Relaxed point defects in Sc8Hf6N9 (R-3m)

Each is one defect in a periodic cell, named by the atoms that it adds and removes. Nearby atoms may have rearranged, and its site needn't be the most stable one. Unless it was free, the lattice is the bulk crystal's, which may come from another functional.

O in place of one N atom (Hf42N62OSc56), relaxed in r2SCAN:
161
Lattice="7.9616 2.758 0 1.5923 8.274 0 1.5923 0.9193 36.1309" pbc="T T T"
O 0 0 0
N 1.588 2.743 0.001
N 4.792 2.762 0.001
N 3.173 5.527 0
N 6.381 5.505 0
N 4.762 8.27 -0.001
N 7.966 8.289 -0.001
Sc 1.623 0.938 1.326
Sc 3.185 3.677 1.3
Sc 6.338 3.694 1.326
Sc 1.593 6.4 1.326
Sc 4.772 6.444 1.3
Sc 7.956 6.427 1.3
Sc 6.379 9.193 1.3
N 3.173 1.836 2.58
N 1.595 4.608 2.58
N 4.785 4.588 2.58
N 7.963 4.589 2.575
N 3.177 7.358 2.575
N 6.369 7.355 2.589
N 7.968 10.117 2.575
Sc 1.592 2.759 3.906
Sc 4.776 2.758 3.906
Sc 3.185 5.516 3.906
Sc 6.369 5.52 3.903
Sc 4.78 8.272 3.903
Sc 7.958 8.272 3.903
Sc 9.554 11.032 3.897
N 1.592 0.921 5.182
N 3.184 3.677 5.177
N 6.368 3.676 5.182
N 1.594 6.434 5.182
N 4.776 6.435 5.178
N 7.962 6.435 5.178
N 6.369 9.194 5.178
Sc 3.183 1.838 6.492
Sc 1.592 4.598 6.492
Sc 4.778 4.596 6.492
Sc 7.962 4.595 6.49
Sc 3.183 7.355 6.49
Sc 6.369 7.355 6.493
Sc 7.962 10.113 6.49
N 1.592 2.758 7.783
N 4.777 2.758 7.783
N 3.184 5.515 7.783
N 6.369 5.516 7.782
N 4.777 8.274 7.782
N 7.961 8.273 7.782
N 9.554 11.032 7.783
Sc 1.592 0.919 9.064
Sc 3.184 3.677 9.064
Sc 6.369 3.677 9.064
Sc 4.776 6.435 9.064
Sc 7.962 6.435 9.064
Sc 6.369 9.193 9.064
Sc 9.554 9.193 9.064
N 3.184 1.838 10.402
N 1.592 4.596 10.402
N 4.777 4.596 10.402
N 7.961 4.596 10.401
N 3.184 7.354 10.401
N 6.369 7.354 10.402
N 7.961 10.112 10.401
Hf 1.592 2.758 11.688
Hf 4.777 2.758 11.688
Hf 3.184 5.516 11.688
Hf 6.369 5.516 11.688
Hf 4.777 8.274 11.688
Hf 7.961 8.274 11.688
Hf 9.554 11.032 11.688
Hf 1.592 0.919 14.252
Hf 3.184 3.677 14.252
Hf 6.369 3.677 14.252
Hf 4.776 6.435 14.252
Hf 7.961 6.435 14.252
Hf 6.369 9.193 14.252
Hf 9.554 9.193 14.252
Hf 1.592 2.758 16.795
Hf 4.777 2.758 16.795
Hf 3.184 5.516 16.795
Hf 6.369 5.516 16.795
Hf 4.777 8.274 16.795
Hf 7.961 8.274 16.795
Hf 9.554 11.032 16.795
Hf 1.593 0.92 19.336
Hf 3.185 3.677 19.336
Hf 6.37 3.677 19.336
Hf 4.777 6.435 19.336
Hf 7.962 6.435 19.336
Hf 6.37 9.193 19.336
Hf 9.554 9.193 19.336
Hf 1.593 2.759 21.879
Hf 4.778 2.759 21.879
Hf 3.185 5.517 21.879
Hf 6.37 5.517 21.879
Hf 4.777 8.275 21.879
Hf 7.962 8.274 21.879
Hf 9.554 11.033 21.879
Hf 1.593 0.92 24.443
Hf 3.185 3.678 24.443
Hf 6.37 3.678 24.443
Hf 4.777 6.436 24.443
Hf 7.962 6.436 24.443
Hf 6.37 9.194 24.443
Hf 9.554 9.194 24.443
N 3.185 1.839 25.73
N 4.777 4.597 25.729
N 7.962 4.597 25.73
N 3.185 7.355 25.73
N 6.37 7.355 25.729
N 9.554 7.355 25.729
N 7.962 10.113 25.729
Sc 1.592 2.758 27.067
Sc 4.777 2.758 27.067
Sc 3.185 5.516 27.067
Sc 6.37 5.516 27.067
Sc 4.777 8.274 27.067
Sc 7.962 8.274 27.067
Sc 9.554 11.032 27.067
N 1.593 0.92 28.348
N 3.185 3.678 28.349
N 6.369 3.677 28.349
N 4.778 6.435 28.349
N 7.962 6.436 28.348
N 6.37 9.193 28.348
N 9.554 9.193 28.348
Sc 3.184 1.838 29.641
Sc 4.777 4.597 29.637
Sc 7.963 4.596 29.641
Sc 3.185 7.356 29.641
Sc 6.368 7.355 29.639
Sc 9.554 7.353 29.639
Sc 7.963 10.114 29.639
N 9.553 5.517 30.949
N 4.779 8.275 30.949
N 9.554 11.03 30.949
N 4.777 2.757 30.952
N 3.184 5.517 30.952
N 6.37 5.516 30.952
N 7.962 8.274 30.954
Sc 1.592 0.919 32.234
Sc 3.188 3.68 32.227
Sc 6.366 3.679 32.227
Sc 4.777 6.431 32.227
Sc 7.961 6.436 32.225
Sc 6.37 9.194 32.225
Sc 9.554 9.193 32.225
N 4.777 4.597 33.542
N 3.178 1.834 33.556
N 7.969 4.594 33.556
N 9.551 7.343 33.55
N 3.184 7.363 33.556
N 6.361 7.363 33.55
N 7.973 10.116 33.55
Sc 4.767 2.759 34.831
Sc 3.19 5.525 34.831
Sc 6.374 5.507 34.831
Sc 9.553 5.552 34.805
Sc 4.808 8.257 34.805
Sc 7.962 8.274 34.831
Sc 9.524 11.014 34.805
